Relaxed structures: P63/mmc TaS2(0001) on Cmcm ZrGe2(010)

12 cells of TaS2(0001) on 8 of ZrGe2(010), with [5-1-40] along [201]; the film is strained by +4.1% and −4.0% in the plane and −0.1% along its normal. The learned potential PET-MAD placed the film on the substrate, for up to three pairs of terminations. DFT then relaxed up to 6 Å on each side of the interface, with the rest of the substrate held and the rest of the film rigid, and the same atoms of each slab alone.

The interface (64 Ge, 48 S, 24 Ta and 32 Zr atoms), relaxed in r2SCAN+rVV10:
168
Lattice="3.7623 7.62 0 -11.287 7.62 0 0 0 38.4" pbc="T T F"
Ge 0.939 1.903 7.057
Ge -4.7 3.814 7.081
Ge -0.938 3.814 7.081
Ge -6.585 5.713 7.057
Ge -2.823 5.713 7.057
Ge 0.939 5.713 7.057
Ge -8.463 7.624 7.081
Ge -4.7 7.624 7.081
Ge -0.938 7.624 7.081
Ge 2.824 7.624 7.081
Ge -6.585 9.523 7.057
Ge -2.823 9.523 7.057
Ge 0.939 9.523 7.057
Ge -8.463 11.434 7.081
Ge -4.7 11.434 7.081
Ge -6.585 13.333 7.057
Zr -0.943 1.9 9.368
Zr -4.705 5.71 9.368
Zr -0.943 5.71 9.368
Zr 2.82 5.71 9.368
Zr -8.467 9.52 9.368
Zr -4.705 9.52 9.368
Zr -0.943 9.52 9.368
Zr -4.705 13.33 9.368
Ge -2.823 3.805 9.857
Ge 0.939 3.805 9.857
Ge -10.348 7.615 9.857
Ge -6.586 7.615 9.857
Ge -2.823 7.615 9.857
Ge 0.939 7.615 9.857
Ge -6.586 11.425 9.857
Ge -2.823 11.425 9.857
Ge -4.703 3.81 11.71
Ge -0.941 3.81 11.71
Ge -8.465 7.62 11.71
Ge -4.703 7.62 11.71
Ge -0.941 7.62 11.71
Ge 2.822 7.62 11.71
Ge -8.465 11.43 11.71
Ge -4.703 11.43 11.71
Zr -2.822 1.905 12.435
Zr 0.941 1.905 12.435
Zr -6.584 5.715 12.435
Zr -2.822 5.715 12.435
Zr 0.941 5.715 12.435
Zr -6.584 9.525 12.435
Zr -2.822 9.525 12.435
Zr -6.584 13.335 12.435
Ge -0.941 1.905 14.624
Ge -2.822 3.81 14.614
Ge 0.941 3.81 14.614
Ge -8.465 5.715 14.624
Ge -4.703 5.715 14.624
Ge -0.941 5.715 14.624
Ge 2.822 5.715 14.624
Ge -10.346 7.62 14.614
Ge -6.584 7.62 14.614
Ge -2.822 7.62 14.614
Ge 0.941 7.62 14.614
Ge -8.465 9.525 14.624
Ge -4.703 9.525 14.624
Ge -0.941 9.525 14.624
Ge -6.584 11.43 14.614
Ge -2.822 11.43 14.614
Zr -4.711 3.834 16.761
Zr -0.922 3.798 16.776
Zr -8.464 7.611 16.841
Zr -4.704 7.635 16.78
Zr -0.936 7.627 16.779
Zr 2.825 7.599 16.782
Zr -8.473 11.411 16.824
Zr -4.689 11.445 16.826
Ge -2.822 5.735 17.476
Ge 0.94 5.679 17.522
Ge -10.36 9.491 17.55
Ge 0.928 9.517 17.491
Ge -2.796 9.564 17.514
Ge -6.569 5.742 17.582
Ge -6.571 9.534 17.577
Ge -6.609 13.326 17.577
Ge -0.954 1.872 19.305
Ge -8.505 5.75 19.328
Ge -4.685 5.738 19.327
Ge -0.916 5.691 19.322
Ge -8.462 9.471 19.328
Ge -4.67 9.535 19.303
Ge -0.968 9.587 19.363
Ge -8.483 13.292 19.358
Zr -2.809 3.819 19.656
Zr -2.788 7.601 19.787
Zr 0.898 7.658 19.794
Zr 0.92 3.747 20.083
Zr -10.409 7.592 20.149
Zr -6.568 11.365 20.062
Zr -6.552 7.598 20.196
Zr -2.866 11.548 20.176
S 0.189 1.941 22.142
S -5.681 5.7 22.122
S -8.48 7.675 22.144
S -5.035 12.047 22.148
S -2.807 3.843 22.197
S 0.426 5.134 22.22
S -2.497 7.003 22.225
S 0.671 8.3 22.236
S -5.387 8.857 22.199
S -2.168 10.153 22.227
S -8.141 10.91 22.173
S -7.751 14.051 22.261
Ta -0.807 3.633 23.74
Ta 2.342 4.942 23.818
Ta -3.699 5.516 23.764
Ta -0.515 6.794 23.784
Ta -6.531 7.395 23.778
Ta 2.655 8.121 23.793
Ta -3.408 8.69 23.773
Ta -9.233 9.371 23.794
Ta -0.21 9.984 23.788
Ta -6.181 10.586 23.783
Ta -3.073 11.855 23.768
Ta -5.805 13.778 23.793
S 0.074 1.971 25.293
S -2.773 3.846 25.283
S 0.347 5.114 25.306
S -5.643 5.705 25.29
S -2.503 6.996 25.288
S -8.43 7.651 25.324
S 0.669 8.287 25.304
S -5.338 8.879 25.311
S -2.192 10.158 25.3
S -8.094 10.849 25.33
S -4.991 12.06 25.31
S -7.77 14.04 25.335
S -1.845 2.166 28.254
S 1.29 3.436 28.254
S -4.667 4.071 28.254
S -1.531 5.34 28.254
S -7.488 5.976 28.254
S 1.604 6.611 28.254
S -4.353 7.245 28.254
S -10.31 7.88 28.254
S -1.218 8.515 28.254
S -7.175 9.15 28.254
S -4.04 10.421 28.254
S -6.862 12.325 28.254
Ta -0.668 3.648 29.798
Ta -3.489 5.553 29.798
Ta -0.354 6.823 29.798
Ta -6.311 7.458 29.798
Ta 2.781 8.093 29.798
Ta -3.176 8.728 29.798
Ta -9.133 9.363 29.798
Ta -0.041 9.998 29.798
Ta -5.998 10.633 29.798
Ta -2.862 11.903 29.798
Ta -8.819 12.538 29.798
Ta -5.684 13.808 29.798
S -1.848 2.164 31.354
S 1.287 3.434 31.354
S -4.67 4.069 31.354
S -1.534 5.339 31.354
S -7.492 5.974 31.354
S 1.601 6.609 31.354
S -4.356 7.244 31.354
S -10.313 7.879 31.354
S -1.221 8.514 31.354
S -7.178 9.149 31.354
S -4.043 10.419 31.354
S -6.864 12.324 31.354

The strained slab of P63/mmc TaS2(0001) alone (48 S and 24 Ta atoms), relaxed in r2SCAN+rVV10:
72
Lattice="3.7623 7.62 0 -11.287 7.62 0 0 0 22.4" pbc="T T F"
S 0.044 1.947 6.601
S -2.778 3.85 6.601
S 0.358 5.122 6.602
S -5.599 5.757 6.601
S -2.465 7.026 6.601
S -8.422 7.661 6.601
S 0.671 8.296 6.601
S -5.286 8.931 6.602
S -2.151 10.202 6.601
S -8.108 10.836 6.601
S -4.973 12.106 6.601
S -7.795 14.011 6.601
Ta -0.824 3.641 8.155
Ta 2.313 4.91 8.155
Ta -3.644 5.543 8.155
Ta -0.511 6.815 8.155
Ta -6.468 7.45 8.155
Ta 2.626 8.085 8.155
Ta -3.33 8.72 8.155
Ta -9.288 9.354 8.155
Ta -0.198 9.989 8.155
Ta -6.154 10.625 8.155
Ta -3.018 11.895 8.155
Ta -5.841 13.799 8.155
S 0.044 1.947 9.702
S -2.777 3.851 9.702
S 0.358 5.122 9.701
S -5.599 5.757 9.702
S -2.464 7.026 9.702
S -8.421 7.661 9.702
S 0.672 8.297 9.702
S -5.285 8.932 9.701
S -2.151 10.202 9.702
S -8.108 10.836 9.702
S -4.972 12.106 9.702
S -7.794 14.012 9.702
S -1.842 2.203 12.697
S 1.293 3.473 12.697
S -4.664 4.108 12.697
S -1.528 5.378 12.697
S -7.485 6.013 12.697
S 1.607 6.648 12.697
S -4.35 7.283 12.697
S -10.307 7.918 12.697
S -1.215 8.553 12.697
S -7.172 9.188 12.697
S -4.037 10.458 12.697
S -6.858 12.363 12.697
Ta -0.665 3.686 14.241
Ta -3.486 5.59 14.241
Ta -0.351 6.86 14.241
Ta -6.308 7.495 14.241
Ta 2.784 8.13 14.241
Ta -3.173 8.765 14.241
Ta -9.13 9.4 14.241
Ta -0.038 10.035 14.241
Ta -5.995 10.67 14.241
Ta -2.859 11.94 14.241
Ta -8.816 12.575 14.241
Ta -5.681 13.845 14.241
S -1.845 2.202 15.798
S 1.29 3.472 15.798
S -4.667 4.107 15.798
S -1.531 5.377 15.798
S -7.488 6.012 15.798
S 1.604 6.647 15.798
S -4.353 7.282 15.798
S -10.31 7.917 15.798
S -1.218 8.552 15.798
S -7.175 9.187 15.798
S -4.04 10.457 15.798
S -6.861 12.362 15.798

The interface (64 Ge, 48 S, 24 Ta and 32 Zr atoms), relaxed in r2SCAN+rVV10:
168
Lattice="3.7623 7.62 0 -11.287 7.62 0 0 0 38.4" pbc="T T F"
Ge -0.941 1.904 6.883
Ge -4.704 5.714 6.883
Ge -0.941 5.714 6.883
Ge 2.821 5.714 6.883
Ge -8.466 9.524 6.883
Ge -4.704 9.524 6.883
Ge -0.941 9.524 6.883
Ge -4.704 13.334 6.883
Zr -2.824 3.809 7.56
Zr 0.938 3.809 7.56
Zr -10.349 7.619 7.56
Zr -6.587 7.619 7.56
Zr -2.824 7.619 7.56
Zr 0.938 7.619 7.56
Zr -6.587 11.429 7.56
Zr -2.824 11.429 7.56
Ge -2.819 1.905 9.709
Ge -4.701 3.81 9.723
Ge -0.939 3.81 9.723
Ge -6.582 5.715 9.709
Ge -2.819 5.715 9.709
Ge 0.943 5.715 9.709
Ge -8.463 7.62 9.723
Ge -4.701 7.62 9.723
Ge -0.939 7.62 9.723
Ge 2.824 7.62 9.723
Ge -10.344 9.525 9.709
Ge -6.582 9.525 9.709
Ge -2.819 9.525 9.709
Ge -8.463 11.43 9.723
Ge -4.701 11.43 9.723
Ge -6.582 13.335 9.709
Zr -0.941 1.905 11.916
Zr -8.465 5.715 11.916
Zr -4.703 5.715 11.916
Zr -0.941 5.715 11.916
Zr 2.822 5.715 11.916
Zr -8.465 9.525 11.916
Zr -4.703 9.525 11.916
Zr -0.941 9.525 11.916
Ge -2.822 3.81 12.642
Ge 0.941 3.81 12.642
Ge -10.346 7.62 12.642
Ge -6.584 7.62 12.642
Ge -2.822 7.62 12.642
Ge 0.941 7.62 12.642
Ge -6.584 11.43 12.642
Ge -2.822 11.43 12.642
Ge -4.703 3.81 14.389
Ge -0.941 3.81 14.389
Ge -8.465 7.62 14.389
Ge -4.703 7.62 14.389
Ge -0.941 7.62 14.389
Ge 2.822 7.62 14.389
Ge -8.465 11.43 14.389
Ge -4.703 11.43 14.389
Zr -2.822 1.905 15.114
Zr 0.941 1.905 15.114
Zr -6.584 5.715 15.114
Zr -2.822 5.715 15.114
Zr 0.941 5.715 15.114
Zr -6.584 9.525 15.114
Zr -2.822 9.525 15.114
Zr -6.584 13.335 15.114
Ge -0.931 1.931 17.31
Ge -2.805 3.821 17.318
Ge 0.942 3.828 17.273
Ge -4.696 5.71 17.324
Ge -0.926 5.741 17.311
Ge 2.814 5.73 17.302
Ge -10.347 7.613 17.284
Ge -6.595 7.601 17.317
Ge -2.819 7.623 17.318
Ge 0.955 7.64 17.291
Ge -8.481 9.509 17.299
Ge -4.71 9.496 17.341
Ge -0.927 9.547 17.312
Ge -6.591 11.412 17.302
Ge -2.825 11.414 17.326
Ge -4.716 13.299 17.321
Zr -8.466 11.474 19.437
Zr -4.709 3.828 19.521
Zr -0.845 3.87 19.492
Zr -8.488 7.511 19.499
Zr -4.745 7.587 19.549
Zr -0.903 7.661 19.453
Zr 2.884 7.711 19.477
Zr -4.75 11.319 19.554
Ge -10.283 9.544 19.918
Ge -6.622 5.63 19.986
Ge 0.987 5.843 20.088
Ge -6.711 9.467 20.099
Ge -6.634 13.288 20.077
Ge -2.767 2.013 20.217
Ge -2.765 5.739 20.217
Ge -2.793 9.463 20.163
S -5.378 4.352 22.328
S -8.288 6.446 22.304
S -5.074 7.601 22.309
S -4.801 10.864 22.298
S 0.086 0.616 22.355
S 0.353 3.777 22.38
S -2.024 8.826 22.436
S -7.887 9.537 22.365
S -7.633 12.709 22.36
S -2.643 2.464 22.531
S -2.344 5.677 22.529
S 0.77 6.888 22.454
Ta -6.303 6.119 23.859
Ta -9.166 8.069 23.903
Ta -5.946 9.324 23.896
Ta -2.871 10.591 23.933
Ta -8.862 11.203 23.897
Ta -5.661 12.513 23.896
Ta -0.662 2.278 24.019
Ta -3.534 4.197 24.043
Ta -0.375 5.451 24.05
Ta 2.758 6.742 23.976
Ta -3.207 7.407 24.018
Ta -0.081 8.605 24.039
S -8.248 6.383 25.402
S -5.196 7.61 25.444
S -7.932 9.525 25.411
S -4.829 10.822 25.434
S -7.627 12.643 25.433
S 0.214 0.57 25.496
S -2.642 2.49 25.544
S 0.537 3.758 25.521
S -5.506 4.46 25.475
S -2.04 8.905 25.523
S -2.347 5.693 25.555
S 0.83 6.936 25.554
S -1.375 4.022 28.414
S 1.76 5.292 28.414
S -4.197 5.927 28.414
S -1.062 7.197 28.414
S -7.019 7.832 28.414
S 2.073 8.467 28.414
S -3.884 9.102 28.414
S -9.841 9.737 28.414
S -0.748 10.372 28.414
S -6.705 11.007 28.414
S -3.57 12.277 28.414
S -6.392 14.182 28.414
Ta -0.512 2.329 29.959
Ta -3.333 4.234 29.959
Ta -0.198 5.504 29.959
Ta -6.155 6.139 29.959
Ta 2.937 6.774 29.959
Ta -3.02 7.409 29.959
Ta -8.977 8.044 29.959
Ta 0.115 8.679 29.959
Ta -5.842 9.314 29.959
Ta -2.706 10.584 29.959
Ta -8.663 11.219 29.959
Ta -5.528 12.489 29.959
S -1.378 4.021 31.515
S 1.757 5.291 31.515
S -4.2 5.926 31.515
S -1.065 7.196 31.515
S -7.022 7.831 31.515
S 2.07 8.466 31.515
S -3.887 9.101 31.515
S -9.844 9.736 31.515
S -0.751 10.371 31.515
S -6.708 11.006 31.515
S -3.573 12.276 31.515
S -6.395 14.181 31.515

The interface (64 Ge, 48 S, 24 Ta and 32 Zr atoms), relaxed in r2SCAN+rVV10:
168
Lattice="3.7623 7.62 0 -11.287 7.62 0 0 0 38.4" pbc="T T F"
Ge -6.584 5.712 6.896
Ge -2.821 5.712 6.896
Ge 0.941 5.712 6.896
Ge -10.346 9.522 6.896
Ge -6.584 9.522 6.896
Ge -2.821 9.522 6.896
Ge 0.941 9.522 6.896
Ge -6.584 13.332 6.896
Zr -4.705 3.808 6.992
Zr -0.942 3.808 6.992
Zr -8.467 7.618 6.992
Zr -4.705 7.618 6.992
Zr -0.943 7.618 6.992
Zr 2.82 7.618 6.992
Zr -8.467 11.428 6.992
Zr -4.705 11.428 6.992
Ge -0.942 1.903 9.019
Ge -4.705 5.713 9.019
Ge -0.942 5.713 9.019
Ge 2.82 5.713 9.019
Ge -8.467 9.523 9.019
Ge -4.705 9.523 9.019
Ge -0.942 9.523 9.019
Ge -4.705 13.333 9.019
Zr -2.822 3.807 9.821
Zr 0.94 3.807 9.821
Zr -10.347 7.617 9.821
Zr -6.584 7.617 9.821
Zr -2.822 7.617 9.821
Zr 0.94 7.617 9.821
Zr -6.584 11.427 9.821
Zr -2.822 11.427 9.821
Ge -2.822 1.905 11.973
Ge 0.941 1.905 11.973
Ge -4.703 3.81 11.983
Ge -0.941 3.81 11.983
Ge -6.584 5.715 11.973
Ge -2.822 5.715 11.973
Ge 0.941 5.715 11.973
Ge -8.465 7.62 11.983
Ge -4.703 7.62 11.983
Ge -0.941 7.62 11.983
Ge 2.822 7.62 11.983
Ge -6.584 9.525 11.973
Ge -2.822 9.525 11.973
Ge -8.465 11.43 11.983
Ge -4.703 11.43 11.983
Ge -6.584 13.335 11.973
Zr -0.941 1.905 14.162
Zr -8.465 5.715 14.162
Zr -4.703 5.715 14.162
Zr -0.941 5.715 14.162
Zr 2.822 5.715 14.162
Zr -8.465 9.525 14.162
Zr -4.703 9.525 14.162
Zr -0.941 9.525 14.162
Ge -2.822 3.81 14.887
Ge 0.941 3.81 14.887
Ge -10.346 7.62 14.887
Ge -6.584 7.62 14.887
Ge -2.822 7.62 14.887
Ge 0.941 7.62 14.887
Ge -6.584 11.43 14.887
Ge -2.822 11.43 14.887
Ge -4.647 3.808 16.743
Ge -0.992 3.789 16.719
Ge -8.438 7.628 16.724
Ge -4.724 7.646 16.749
Ge -0.901 7.644 16.72
Ge -4.745 11.428 16.733
Ge 2.766 7.622 16.75
Ge -8.44 11.411 16.765
Zr 0.918 1.901 17.111
Zr -2.812 9.544 17.097
Zr 0.915 5.644 17.23
Zr -6.561 5.668 17.182
Zr -2.808 5.792 17.239
Zr -6.6 13.393 17.26
Zr -6.583 9.517 17.498
Zr 0.931 9.522 17.573
Ge -2.845 11.363 19.325
Ge 0.981 3.768 19.406
Ge -8.429 5.705 19.365
Ge -10.318 7.72 19.387
Ge -2.867 7.685 19.389
Ge -0.767 1.951 19.549
Ge -0.951 5.742 19.462
Ge -8.592 9.532 19.542
Ge -1.147 9.497 19.516
Ge -4.766 5.652 19.593
Ge -6.599 7.443 19.575
Ge -8.425 13.389 19.618
Ge -4.582 9.524 19.653
Ge -2.783 3.949 19.829
Ge 0.92 7.489 19.797
Ge -6.558 11.573 19.751
S 0.158 1.577 22.338
S -2.694 3.485 22.3
S 0.475 4.744 22.292
S -2.401 6.648 22.3
S 0.76 7.917 22.294
S -7.682 13.633 22.335
S -5.524 5.389 22.376
S -8.315 7.293 22.403
S -5.199 8.574 22.384
S -2.086 9.82 22.363
S -7.975 10.443 22.358
S -4.864 11.719 22.422
Ta -0.441 6.43 23.844
Ta -0.694 3.28 23.852
Ta -3.549 5.178 23.878
Ta -6.367 7.072 23.945
Ta 2.754 7.722 23.862
Ta -3.208 8.324 23.9
Ta -9.194 8.979 23.926
Ta -0.125 9.614 23.864
Ta -2.884 11.519 23.939
Ta -8.876 12.138 23.868
Ta -5.727 13.425 23.937
Ta -6.055 10.245 23.963
S 0.119 1.586 25.443
S -2.668 3.465 25.383
S 0.459 4.76 25.409
S -2.343 6.629 25.435
S 0.77 7.909 25.374
S -7.712 13.643 25.427
S -5.471 5.382 25.483
S -8.327 7.294 25.495
S -5.158 8.556 25.477
S -2.031 9.805 25.467
S -8.025 10.478 25.469
S -4.855 11.74 25.497
S -1.698 1.826 28.39
S 1.437 3.096 28.39
S -4.52 3.731 28.39
S -1.385 5.001 28.39
S -7.342 5.636 28.39
S 1.75 6.271 28.39
S -4.207 6.906 28.39
S -10.164 7.541 28.39
S -1.072 8.176 28.39
S -7.028 8.811 28.39
S -3.893 10.081 28.39
S -6.715 11.986 28.39
Ta -0.521 3.308 29.934
Ta -3.343 5.213 29.934
Ta -0.208 6.483 29.934
Ta -6.165 7.118 29.934
Ta 2.928 7.753 29.934
Ta -3.029 8.388 29.934
Ta -8.986 9.023 29.934
Ta 0.106 9.658 29.934
Ta -5.851 10.293 29.934
Ta -2.716 11.563 29.934
Ta -8.673 12.198 29.934
Ta -5.538 13.468 29.934
S -1.701 1.824 31.491
S 1.434 3.095 31.491
S -4.523 3.729 31.491
S -1.388 5 31.491
S -7.345 5.634 31.491
S 1.747 6.269 31.491
S -4.21 6.904 31.491
S -10.167 7.539 31.491
S -1.075 8.175 31.491
S -7.031 8.809 31.491
S -3.896 10.079 31.491
S -6.718 11.985 31.491
